Relaxed surfaces of RbLiCa2I6 (P-1)

Miller indices refer to the conventional cell with roughly a = 7.8 Å, b = 7.8 Å, c = 15.6 Å, alpha = 94.8°, beta = 94.6°, gamma = 120.0°. A slab's termination, or an adsorbate's site, needn't be the most stable one. Unless it was free, the lattice is the bulk crystal's, which may come from another functional.

A (001) slab (4 Ca, 12 I, 2 Li and 2 Rb atoms), relaxed in r2SCAN+rVV10:
20
Lattice="7.9861 0 0 3.9702 6.9493 0 0 0 28.6084" pbc="T T F"
I 7.384 1.108 8.452
I 3.343 3.443 8.458
I 7.321 5.708 8.463
Li 4.665 5.745 9.277
Ca 4.691 1.103 10.028
Ca 8.679 3.421 10.121
I 2.139 1.256 11.927
I 6.095 3.238 11.93
I 9.824 5.761 11.918
Rb 4.687 5.725 14.082
Rb 4.699 1.091 14.526
I 7.548 1.055 16.691
I 3.292 3.578 16.678
I 7.247 5.56 16.682
Ca 8.693 3.395 18.487
Ca 4.695 5.713 18.58
Li 4.721 1.072 19.331
I 2.065 1.108 20.145
I 6.043 3.373 20.151
I 9.988 5.708 20.156
